Relaxed crystal structures

GdYPt (Pnma), relaxed in r2SCAN:
{"group": "Pnma", "cell": {"a": 7.161, "b": 4.813, "c": 8.852}, "sites": [["Gd", "4c", 0.0095, 0.25, 0.168], ["Y", "4c", 0.1418, 0.25, 0.5835], ["Pt", "4c", 0.2422, 0.25, 0.9099]]}

Cr3Pt12Al (P4/mmm), relaxed in r2SCAN:
{"group": "P4/mmm", "cell": {"a": 3.897, "c": 15.572}, "sites": [["Cr", "1a", 0, 0, 0], ["Cr", "2g", 0, 0, 0.2491], ["Pt", "1c", 0.5, 0.5, 0], ["Pt", "1d", 0.5, 0.5, 0.5], ["Pt", "2h", 0.5, 0.5, 0.2507], ["Pt", "4i", 0, 0.5, 0.125], ["Pt", "4i", 0, 0.5, 0.3759], ["Al", "1b", 0, 0, 0.5]]}
